Relaxed structures from a DFT study of the etch step (*Ge)2GeF2 + HF(g) → (*Ge)GeF3 + *GeH (HF breaking the Ge-Ge back bond; once the site has reacted with 1 F2) on Ge(111), with one F on each top Ge atom

They can include metastable forms, forms that only their symmetry keeps from distorting, and reference structures, such as a clean host or a free molecule. Many lattices were held, and may come from another functional. Learned potentials proposed many of the starting structures, and made any amorphous part.

A slab (11 F, 54 Ge and 9 H atoms), relaxed in r2SCAN+rVV10 with the first 27 atoms held:
74
Lattice="11.9997 0 0 -5.9999 10.3921 0 0 0 22.5" pbc="T T F"
H 0 0 6
H 4 0 6
H 8 0 6
H -2 3.464 6
H 2 3.464 6
H 6 3.464 6
H -4 6.928 6
H 0 6.928 6
H 4 6.928 6
Ge 0 0 7.541
Ge 4 0 7.541
Ge 8 0 7.541
Ge -2 3.464 7.541
Ge 2 3.464 7.541
Ge 6 3.464 7.541
Ge -4 6.928 7.541
Ge 0 6.928 7.541
Ge 4 6.928 7.541
Ge 0 2.309 8.358
Ge 4 2.309 8.358
Ge 8 2.309 8.358
Ge -2 5.773 8.358
Ge 2 5.773 8.358
Ge 6 5.773 8.358
Ge -4 9.237 8.358
Ge 0 9.237 8.358
Ge 4 9.237 8.358
Ge 4.001 2.184 10.731
Ge -0.004 2.324 10.801
Ge 8.008 2.323 10.801
Ge -2 5.789 10.804
Ge 2.022 5.767 10.808
Ge 5.981 5.767 10.809
Ge -4.04 9.209 10.817
Ge 0.042 9.209 10.817
Ge 4.001 9.249 10.823
Ge 4.004 4.464 11.451
Ge 1.983 1.14 11.607
Ge 6.023 1.141 11.608
Ge 10.004 1.174 11.649
Ge 0.008 4.639 11.622
Ge 7.998 4.636 11.626
Ge -1.997 8.105 11.62
Ge 2.043 8.068 11.714
Ge 5.962 8.069 11.718
F 4.008 6.267 13.547
Ge 4.008 4.457 13.858
Ge 2.031 1.306 14.047
Ge 5.979 1.305 14.047
Ge 10.004 1.243 14.108
Ge -0.017 4.742 14.077
Ge 8.027 4.738 14.083
Ge -1.996 8.198 14.073
Ge 1.973 8.244 14.194
Ge 6.036 8.247 14.197
Ge 4.005 0.123 14.816
Ge 7.944 0.179 14.849
Ge -1.991 3.559 14.845
Ge 1.978 3.607 14.837
Ge 6.033 3.603 14.839
Ge 0.065 0.183 14.855
Ge -3.974 7.042 14.862
Ge -0.015 7.043 14.864
Ge 4.004 7.65 15.395
F 4.003 6.035 16.085
F 4.008 0.096 16.555
F 0.153 0.288 16.589
F 7.861 0.27 16.584
F -1.976 3.556 16.583
F 2.05 3.574 16.569
F 5.953 3.57 16.571
F -3.923 6.96 16.599
F -0.062 6.963 16.601
F 4.009 8.632 16.827

A slab (11 F, 54 Ge and 9 H atoms), relaxed in r2SCAN+rVV10 with the first 27 atoms held:
74
Lattice="11.9997 0 0 -5.9999 10.3921 0 0 0 27.5" pbc="T T F"
H 0 0 6
H 4 0 6
H 8 0 6
H -2 3.464 6
H 2 3.464 6
H 6 3.464 6
H -4 6.928 6
H 0 6.928 6
H 4 6.928 6
Ge 0 0 7.541
Ge 4 0 7.541
Ge 8 0 7.541
Ge -2 3.464 7.541
Ge 2 3.464 7.541
Ge 6 3.464 7.541
Ge -4 6.928 7.541
Ge 0 6.928 7.541
Ge 4 6.928 7.541
Ge 0 2.309 8.358
Ge 4 2.309 8.358
Ge 8 2.309 8.358
Ge -2 5.773 8.358
Ge 2 5.773 8.358
Ge 6 5.773 8.358
Ge -4 9.237 8.358
Ge 0 9.237 8.358
Ge 4 9.237 8.358
Ge 3.999 2.181 10.729
Ge -0.007 2.322 10.796
Ge 8.011 2.327 10.796
Ge -1.998 5.795 10.798
Ge 2.021 5.769 10.802
Ge 5.977 5.766 10.803
Ge -4.039 9.206 10.814
Ge 0.044 9.212 10.813
Ge 4.003 9.244 10.819
Ge 4 4.463 11.441
Ge 1.979 1.138 11.599
Ge 6.025 1.144 11.597
Ge 10.002 1.169 11.642
Ge 0.007 4.639 11.61
Ge 7.998 4.642 11.612
Ge -1.995 8.111 11.619
Ge 2.042 8.072 11.706
Ge 5.965 8.068 11.711
F 4.007 6.266 13.53
Ge 4.004 4.455 13.845
Ge 2.03 1.31 14.038
Ge 5.98 1.309 14.037
Ge 10.005 1.244 14.1
Ge -0.019 4.747 14.061
Ge 8.026 4.744 14.066
Ge -1.999 8.201 14.07
Ge 1.968 8.243 14.182
Ge 6.035 8.242 14.19
Ge 4.007 0.13 14.805
Ge 0.066 0.18 14.842
Ge 7.944 0.179 14.838
Ge -1.993 3.562 14.824
Ge 1.972 3.61 14.823
Ge 6.033 3.608 14.821
Ge -3.975 7.041 14.861
Ge -0.018 7.044 14.855
Ge 3.999 7.643 15.381
F 4 6.025 16.065
F 4.01 0.104 16.545
F 0.151 0.281 16.576
F 7.858 0.263 16.573
F -1.979 3.562 16.563
F 2.044 3.581 16.555
F 5.959 3.577 16.554
F -3.924 6.955 16.597
F -0.059 6.96 16.592
F 4.004 8.621 16.816

A slab (12 F, 54 Ge and 10 H atoms), relaxed in r2SCAN+rVV10 with the first 27 atoms held:
76
Lattice="11.9997 0 0 -5.9999 10.3921 0 0 0 27.5" pbc="T T F"
H 0 0 6
H 4 0 6
H 8 0 6
H -2 3.464 6
H 2 3.464 6
H 6 3.464 6
H -4 6.928 6
H 0 6.928 6
H 4 6.928 6
Ge 0 0 7.541
Ge 4 0 7.541
Ge 8 0 7.541
Ge -2 3.464 7.541
Ge 2 3.464 7.541
Ge 6 3.464 7.541
Ge -4 6.928 7.541
Ge 0 6.928 7.541
Ge 4 6.928 7.541
Ge 0 2.309 8.358
Ge 4 2.309 8.358
Ge 8 2.309 8.358
Ge -2 5.773 8.358
Ge 2 5.773 8.358
Ge 6 5.773 8.358
Ge -4 9.237 8.358
Ge 0 9.237 8.358
Ge 4 9.237 8.358
Ge 3.986 2.189 10.729
Ge -0.014 2.323 10.798
Ge 8.007 2.318 10.794
Ge -1.999 5.792 10.793
Ge 2.017 5.774 10.804
Ge 5.976 5.772 10.805
Ge -4.052 9.206 10.817
Ge 0.04 9.219 10.808
Ge 4.004 9.245 10.827
Ge 3.997 4.471 11.441
Ge 1.969 1.137 11.604
Ge 6.012 1.151 11.591
Ge 0.005 4.64 11.61
Ge 7.996 4.636 11.594
Ge -1.998 8.112 11.591
Ge 9.999 1.168 11.655
Ge 2.033 8.08 11.707
Ge 5.957 8.065 11.747
F 4.02 6.277 13.542
Ge 4.001 4.471 13.843
Ge 2.016 1.307 14.044
Ge 5.972 1.323 14.028
Ge 8.039 4.726 14.042
Ge -1.966 8.216 14.031
Ge 9.996 1.23 14.117
Ge -0.017 4.747 14.061
Ge 1.98 8.252 14.182
Ge 6.035 8.222 14.254
Ge 4.002 0.136 14.795
Ge 7.92 0.187 14.85
Ge -1.985 3.554 14.827
Ge 1.976 3.612 14.824
Ge 6.033 3.624 14.812
Ge -3.921 7.029 14.802
Ge -0.004 7.047 14.848
Ge 0.059 0.174 14.871
Ge 3.98 7.664 15.439
F 3.816 6.053 16.102
F 3.994 0.082 16.535
F 5.982 3.617 16.546
F 0.142 0.3 16.603
F 7.77 0.357 16.573
F -1.994 3.576 16.566
F 2.046 3.581 16.556
F -3.685 6.883 16.561
F -0.089 6.97 16.584
F 3.769 8.762 16.767
H 6.868 7.15 17.323
F 5.958 7.389 17.305

A slab (12 F, 54 Ge and 10 H atoms), relaxed in r2SCAN+rVV10 with the first 27 atoms held:
76
Lattice="11.9997 0 0 -5.9999 10.3921 0 0 0 27.5" pbc="T T F"
H 0 0 6
H 4 0 6
H 8 0 6
H -2 3.464 6
H 2 3.464 6
H 6 3.464 6
H -4 6.928 6
H 0 6.928 6
H 4 6.928 6
Ge 0 0 7.541
Ge 4 0 7.541
Ge 8 0 7.541
Ge -2 3.464 7.541
Ge 2 3.464 7.541
Ge 6 3.464 7.541
Ge -4 6.928 7.541
Ge 0 6.928 7.541
Ge 4 6.928 7.541
Ge 0 2.309 8.358
Ge 4 2.309 8.358
Ge 8 2.309 8.358
Ge -2 5.773 8.358
Ge 2 5.773 8.358
Ge 6 5.773 8.358
Ge -4 9.237 8.358
Ge 0 9.237 8.358
Ge 4 9.237 8.358
Ge 3.992 2.242 10.762
Ge -0.01 2.318 10.795
Ge 8 2.324 10.793
Ge 2.011 5.748 10.805
Ge -2 5.782 10.801
Ge 5.984 5.775 10.797
Ge -4.031 9.203 10.792
Ge 0.054 9.218 10.829
Ge 4.045 9.249 10.793
Ge 4.002 4.532 11.548
Ge 1.979 1.125 11.58
Ge 6.01 1.158 11.613
Ge 9.991 1.169 11.625
Ge -0.002 4.625 11.644
Ge 7.991 4.633 11.613
Ge -1.994 8.104 11.593
Ge 2.101 8.05 11.65
Ge 5.985 8.06 11.694
Ge 1.915 1.171 14.011
Ge 3.865 4.479 13.979
Ge -2.12 8.226 14.033
Ge 10.023 1.224 14.079
Ge 5.915 1.366 14.06
Ge -0.037 4.686 14.113
Ge 8.013 4.786 14.058
F 3.397 6.224 14.089
Ge 5.721 8.007 14.125
Ge 1.832 8.283 14.109
Ge -0.15 7.048 14.683
Ge 3.959 0.134 14.801
Ge 7.925 0.217 14.777
Ge 9.949 3.539 14.823
Ge 5.997 3.692 14.839
Ge 7.875 7.117 14.759
Ge 5.982 10.322 14.755
Ge 1.889 3.415 14.871
H 4.833 7.378 15.71
F 7.958 0.011 16.519
F 3.984 0.077 16.541
F 2.294 5.662 16.529
F -4.029 7.037 16.504
F 0.179 7.25 16.46
Ge 2.426 7.398 16.454
F 5.997 10.359 16.503
F 1.911 3.08 16.573
F 9.942 3.526 16.566
F 6.002 3.612 16.577
F 4.406 7.192 16.645
F 2.318 7.924 18.069

A slab (12 F, 54 Ge and 10 H atoms), relaxed in r2SCAN+rVV10 with the first 27 atoms held:
76
Lattice="11.9997 0 0 -5.9999 10.3921 0 0 0 27.5" pbc="T T F"
H 0 0 6
H 4 0 6
H 8 0 6
H -2 3.464 6
H 2 3.464 6
H 6 3.464 6
H -4 6.928 6
H 0 6.928 6
H 4 6.928 6
Ge 0 0 7.541
Ge 4 0 7.541
Ge 8 0 7.541
Ge -2 3.464 7.541
Ge 2 3.464 7.541
Ge 6 3.464 7.541
Ge -4 6.928 7.541
Ge 0 6.928 7.541
Ge 4 6.928 7.541
Ge 0 2.309 8.358
Ge 4 2.309 8.358
Ge 8 2.309 8.358
Ge -2 5.773 8.358
Ge 2 5.773 8.358
Ge 6 5.773 8.358
Ge -4 9.237 8.358
Ge 0 9.237 8.358
Ge 4 9.237 8.358
Ge 4.002 2.23 10.748
Ge -0.01 2.316 10.791
Ge 8.002 2.319 10.798
Ge -1.995 5.782 10.795
Ge 2.017 5.77 10.813
Ge 5.995 5.771 10.797
Ge -4.006 9.228 10.779
Ge 0.061 9.22 10.833
Ge 4.007 9.236 10.817
Ge 4.009 4.515 11.504
Ge 1.981 1.141 11.588
Ge 6.008 1.157 11.621
Ge 9.997 1.16 11.63
Ge 0.004 4.623 11.617
Ge 8.001 4.633 11.613
Ge -1.987 8.104 11.585
Ge 6.012 8.084 11.632
Ge 2.061 8.059 11.757
F 3.238 6.173 13.798
Ge 3.834 4.464 13.919
Ge 1.877 1.126 14.026
Ge -2.028 8.19 14.021
Ge 9.929 1.204 14.085
Ge 5.859 1.39 14.065
Ge -0.045 4.682 14.07
Ge 8.006 4.724 14.065
Ge 6.023 8.113 14.076
Ge 1.86 8.263 14.279
H 4.872 7.221 14.488
Ge 3.934 0.1 14.799
Ge 7.834 0.228 14.839
Ge 1.868 3.401 14.831
Ge 9.965 3.516 14.829
Ge -3.972 7.028 14.812
Ge -0.117 6.99 14.829
Ge 11.899 0.005 14.86
Ge 5.945 3.72 14.85
Ge 3.101 7.599 16.318
F 3.66 5.945 16.357
F 3.965 0.058 16.537
F 0.131 0.24 16.563
F 7.94 0.198 16.583
F 1.94 3.378 16.564
F 9.958 3.505 16.568
F 5.959 3.642 16.582
F -0.259 6.877 16.561
F -3.931 6.987 16.551
F 4.544 8.494 16.668
F 2.165 7.752 17.734

A slab (12 F, 54 Ge and 10 H atoms), relaxed in r2SCAN+rVV10 with the first 27 atoms held:
76
Lattice="11.9997 0 0 -5.9999 10.3921 0 0 0 27.5" pbc="T T F"
H 0 0 6
H 4 0 6
H 8 0 6
H -2 3.464 6
H 2 3.464 6
H 6 3.464 6
H -4 6.928 6
H 0 6.928 6
H 4 6.928 6
Ge 0 0 7.541
Ge 4 0 7.541
Ge 8 0 7.541
Ge -2 3.464 7.541
Ge 2 3.464 7.541
Ge 6 3.464 7.541
Ge -4 6.928 7.541
Ge 0 6.928 7.541
Ge 4 6.928 7.541
Ge 0 2.309 8.358
Ge 4 2.309 8.358
Ge 8 2.309 8.358
Ge -2 5.773 8.358
Ge 2 5.773 8.358
Ge 6 5.773 8.358
Ge -4 9.237 8.358
Ge 0 9.237 8.358
Ge 4 9.237 8.358
Ge 3.996 2.196 10.729
Ge -0.009 2.33 10.793
Ge 8.003 2.315 10.784
Ge -2 5.793 10.794
Ge 2.019 5.774 10.806
Ge 5.982 5.779 10.809
Ge -4.045 9.207 10.816
Ge 0.044 9.21 10.809
Ge 4.022 9.233 10.826
Ge 4.003 4.477 11.448
Ge 1.978 1.143 11.59
Ge 6.015 1.142 11.59
Ge 9.999 1.165 11.615
Ge 0.005 4.644 11.615
Ge 7.997 4.627 11.588
Ge -1.996 8.111 11.606
Ge 2.047 8.079 11.705
Ge 5.982 8.069 11.776
F 4.069 6.271 13.58
Ge 4.02 4.46 13.852
Ge 2.039 1.326 14.028
Ge 5.974 1.3 14.026
Ge 8.032 4.726 14.027
Ge 9.984 1.245 14.064
Ge -0.021 4.747 14.068
Ge -1.991 8.194 14.052
Ge 1.982 8.235 14.181
Ge 6.081 8.235 14.302
Ge 3.999 0.119 14.793
Ge 0.053 0.219 14.808
Ge 7.936 0.175 14.834
Ge -1.995 3.552 14.816
Ge 1.981 3.625 14.824
Ge 6.048 3.595 14.813
Ge -3.915 6.989 14.892
Ge -0.011 7.048 14.853
Ge 3.997 7.673 15.42
F 3.975 6.085 16.156
F 3.97 0.088 16.533
F 5.987 3.558 16.545
F 7.823 0.331 16.561
F 0.042 0.475 16.564
F -1.991 3.505 16.553
F 2.049 3.57 16.556
F -3.586 6.646 16.562
F -0.044 6.976 16.59
F 3.875 8.741 16.795
F 6.607 8.465 17.148
H 6.286 9.333 17.31

A slab (12 F, 54 Ge and 10 H atoms), relaxed in r2SCAN+rVV10 with the first 27 atoms held:
76
Lattice="11.9997 0 0 -5.9999 10.3921 0 0 0 27.5" pbc="T T F"
H 0 0 6
H 4 0 6
H 8 0 6
H -2 3.464 6
H 2 3.464 6
H 6 3.464 6
H -4 6.928 6
H 0 6.928 6
H 4 6.928 6
Ge 0 0 7.541
Ge 4 0 7.541
Ge 8 0 7.541
Ge -2 3.464 7.541
Ge 2 3.464 7.541
Ge 6 3.464 7.541
Ge -4 6.928 7.541
Ge 0 6.928 7.541
Ge 4 6.928 7.541
Ge 0 2.309 8.358
Ge 4 2.309 8.358
Ge 8 2.309 8.358
Ge -2 5.773 8.358
Ge 2 5.773 8.358
Ge 6 5.773 8.358
Ge -4 9.237 8.358
Ge 0 9.237 8.358
Ge 4 9.237 8.358
Ge 3.994 2.19 10.731
Ge -0.007 2.324 10.795
Ge 8.005 2.318 10.789
Ge -1.997 5.79 10.794
Ge 2.02 5.773 10.804
Ge 5.984 5.778 10.808
Ge -4.043 9.205 10.816
Ge 0.044 9.214 10.806
Ge 4.019 9.238 10.827
Ge 4.004 4.474 11.441
Ge 1.976 1.137 11.601
Ge 6.017 1.144 11.595
Ge 9.999 1.167 11.628
Ge 0.008 4.639 11.611
Ge 7.998 4.632 11.594
Ge -1.992 8.108 11.599
Ge 2.043 8.08 11.699
Ge 5.979 8.069 11.766
F 4.007 6.269 13.569
Ge 4.005 4.452 13.844
Ge 2.022 1.303 14.043
Ge 5.965 1.313 14.034
Ge 8.034 4.727 14.037
Ge -1.994 8.197 14.041
Ge 9.996 1.238 14.078
Ge -0.018 4.743 14.064
Ge 1.952 8.254 14.171
Ge 6.066 8.223 14.288
Ge 3.998 0.117 14.799
Ge 7.931 0.19 14.831
Ge -1.991 3.55 14.817
Ge 1.975 3.607 14.823
Ge 6.039 3.612 14.814
Ge 0.049 0.189 14.853
Ge -3.919 6.997 14.884
Ge -0.022 7.043 14.85
Ge 3.968 7.649 15.376
F 3.929 6.068 16.127
F 3.989 0.078 16.538
F 5.967 3.585 16.546
F 7.833 0.309 16.563
F 0.04 0.41 16.585
F -1.984 3.533 16.554
F 2.053 3.573 16.555
F -3.568 6.738 16.564
F -0.045 6.977 16.587
F 3.86 8.691 16.803
F 6.306 8.11 17.243
H 5.553 8.602 17.502

A slab (12 F, 54 Ge and 10 H atoms), relaxed in r2SCAN+rVV10 with the first 27 atoms held:
76
Lattice="11.9997 0 0 -5.9999 10.3921 0 0 0 27.5" pbc="T T F"
H 0 0 6
H 4 0 6
H 8 0 6
H -2 3.464 6
H 2 3.464 6
H 6 3.464 6
H -4 6.928 6
H 0 6.928 6
H 4 6.928 6
Ge 0 0 7.541
Ge 4 0 7.541
Ge 8 0 7.541
Ge -2 3.464 7.541
Ge 2 3.464 7.541
Ge 6 3.464 7.541
Ge -4 6.928 7.541
Ge 0 6.928 7.541
Ge 4 6.928 7.541
Ge 0 2.309 8.358
Ge 4 2.309 8.358
Ge 8 2.309 8.358
Ge -2 5.773 8.358
Ge 2 5.773 8.358
Ge 6 5.773 8.358
Ge -4 9.237 8.358
Ge 0 9.237 8.358
Ge 4 9.237 8.358
Ge 4.006 2.192 10.73
Ge 0 2.313 10.784
Ge 8.012 2.325 10.794
Ge -1.998 5.788 10.794
Ge 2.019 5.781 10.808
Ge 5.982 5.768 10.805
Ge -4.041 9.206 10.809
Ge 0.045 9.205 10.816
Ge 3.983 9.233 10.827
Ge 4 4.474 11.447
Ge 1.989 1.137 11.591
Ge 6.028 1.14 11.592
Ge 10.008 1.164 11.62
Ge 0.01 4.625 11.584
Ge 7.999 4.638 11.614
Ge -2 8.106 11.607
Ge 5.96 8.073 11.705
Ge 2.024 8.071 11.772
F 3.949 6.27 13.577
Ge 4.001 4.458 13.852
Ge 2.039 1.299 14.028
Ge 5.977 1.322 14.03
Ge -0.011 4.729 14.021
Ge 10.026 1.248 14.069
Ge 8.038 4.744 14.068
Ge -1.998 8.196 14.055
Ge 6.034 8.234 14.179
Ge 1.933 8.238 14.298
Ge 4.016 0.122 14.796
Ge 0.076 0.173 14.834
Ge 7.961 0.218 14.819
Ge -1.98 3.558 14.815
Ge 1.971 3.595 14.814
Ge 6.038 3.621 14.82
Ge -3.973 7.044 14.856
Ge -0.069 6.991 14.885
Ge 4.015 7.667 15.407
F 4.04 6.079 16.144
F 4.041 0.102 16.537
F 2.037 3.568 16.546
F 0.186 0.319 16.563
F 7.974 0.479 16.574
F -1.972 3.529 16.553
F 5.965 3.563 16.553
F -0.395 6.642 16.555
F -3.939 6.968 16.593
F 4.133 8.733 16.785
F 1.395 8.462 17.141
H 1.722 9.325 17.316

A slab (12 F, 54 Ge and 10 H atoms), relaxed in r2SCAN+rVV10 with the first 27 atoms held:
76
Lattice="11.9997 0 0 -5.9999 10.3921 0 0 0 27.5" pbc="T T F"
H 0 0 6
H 4 0 6
H 8 0 6
H -2 3.464 6
H 2 3.464 6
H 6 3.464 6
H -4 6.928 6
H 0 6.928 6
H 4 6.928 6
Ge 0 0 7.541
Ge 4 0 7.541
Ge 8 0 7.541
Ge -2 3.464 7.541
Ge 2 3.464 7.541
Ge 6 3.464 7.541
Ge -4 6.928 7.541
Ge 0 6.928 7.541
Ge 4 6.928 7.541
Ge 0 2.309 8.358
Ge 4 2.309 8.358
Ge 8 2.309 8.358
Ge -2 5.773 8.358
Ge 2 5.773 8.358
Ge 6 5.773 8.358
Ge -4 9.237 8.358
Ge 0 9.237 8.358
Ge 4 9.237 8.358
Ge 4.003 2.235 10.748
Ge -0.01 2.316 10.791
Ge 8.001 2.321 10.798
Ge -1.994 5.78 10.794
Ge 2.018 5.775 10.812
Ge 5.995 5.772 10.795
Ge -4.003 9.229 10.777
Ge 0.063 9.221 10.831
Ge 4.009 9.237 10.819
Ge 4.008 4.521 11.503
Ge 1.984 1.144 11.582
Ge 6.009 1.158 11.623
Ge 9.996 1.161 11.633
Ge 0.009 4.624 11.613
Ge 8 4.634 11.615
Ge -1.985 8.103 11.58
Ge 6.015 8.085 11.633
Ge 2.063 8.061 11.76
F 3.234 6.179 13.8
Ge 3.844 4.473 13.918
Ge 1.887 1.132 14.016
Ge -2.026 8.188 14.013
Ge 9.931 1.203 14.089
Ge 5.864 1.391 14.067
Ge -0.034 4.681 14.065
Ge 8.013 4.722 14.068
Ge 6.029 8.115 14.075
Ge 1.865 8.255 14.286
H 4.865 7.241 14.49
Ge 11.909 0.009 14.847
Ge 3.938 0.098 14.788
Ge 7.836 0.223 14.839
Ge 1.882 3.404 14.826
Ge -2.023 3.516 14.824
Ge -3.967 7.027 14.814
Ge -0.118 6.987 14.825
Ge 5.952 3.72 14.853
Ge 3.118 7.609 16.328
F 3.728 5.972 16.362
F 3.967 0.04 16.526
F 0.163 0.254 16.547
F 7.938 0.186 16.584
F 1.958 3.376 16.559
F -2.023 3.518 16.563
F 5.955 3.631 16.585
F -0.271 6.877 16.556
F -3.924 6.989 16.552
F 4.52 8.566 16.677
F 2.175 7.714 17.745

A slab (12 F, 54 Ge and 10 H atoms), relaxed in r2SCAN+rVV10 with the first 27 atoms held:
76
Lattice="11.9997 0 0 -5.9999 10.3921 0 0 0 27.5" pbc="T T F"
H 0 0 6
H 4 0 6
H 8 0 6
H -2 3.464 6
H 2 3.464 6
H 6 3.464 6
H -4 6.928 6
H 0 6.928 6
H 4 6.928 6
Ge 0 0 7.541
Ge 4 0 7.541
Ge 8 0 7.541
Ge -2 3.464 7.541
Ge 2 3.464 7.541
Ge 6 3.464 7.541
Ge -4 6.928 7.541
Ge 0 6.928 7.541
Ge 4 6.928 7.541
Ge 0 2.309 8.358
Ge 4 2.309 8.358
Ge 8 2.309 8.358
Ge -2 5.773 8.358
Ge 2 5.773 8.358
Ge 6 5.773 8.358
Ge -4 9.237 8.358
Ge 0 9.237 8.358
Ge 4 9.237 8.358
Ge 3.984 2.244 10.756
Ge -0.014 2.325 10.793
Ge 7.99 2.323 10.791
Ge -1.992 5.774 10.802
Ge 2.013 5.779 10.83
Ge 5.993 5.768 10.792
Ge -3.973 9.234 10.758
Ge 0.07 9.212 10.837
Ge 4.015 9.238 10.808
Ge 4.003 4.529 11.539
Ge 1.966 1.134 11.592
Ge 5.996 1.155 11.6
Ge 9.988 1.166 11.605
Ge 7.996 4.632 11.62
Ge -1.979 8.094 11.593
Ge 6.046 8.096 11.558
Ge 0.009 4.626 11.653
Ge 2.079 8.069 11.785
Ge 1.842 1.088 14.03
Ge 9.911 1.223 14.049
Ge 5.838 1.352 14.034
Ge 3.827 4.378 13.961
F 3.233 6.087 14.035
Ge 5.984 8.092 13.969
Ge -2.069 8.158 14.031
Ge -0.027 4.695 14.12
Ge 7.989 4.709 14.075
H 4.756 7.259 14.2
Ge 1.875 8.291 14.319
Ge 3.909 0.074 14.789
Ge 7.828 0.26 14.842
Ge -2.031 3.524 14.828
Ge -4.045 7.015 14.809
Ge -0.117 7.02 14.846
Ge 5.838 10.343 14.786
Ge 1.844 3.337 14.873
Ge 5.952 3.658 14.861
Ge 2.979 7.383 16.342
F 3.951 0.054 16.527
F 2.415 5.748 16.528
F -4.024 7.014 16.546
F 4.69 7.176 16.524
F 5.858 10.319 16.524
F 7.895 0.417 16.573
F 1.912 3.091 16.587
F 9.957 3.489 16.566
F 5.967 3.559 16.592
F -0.205 7.033 16.588
F 2.504 8.198 17.765
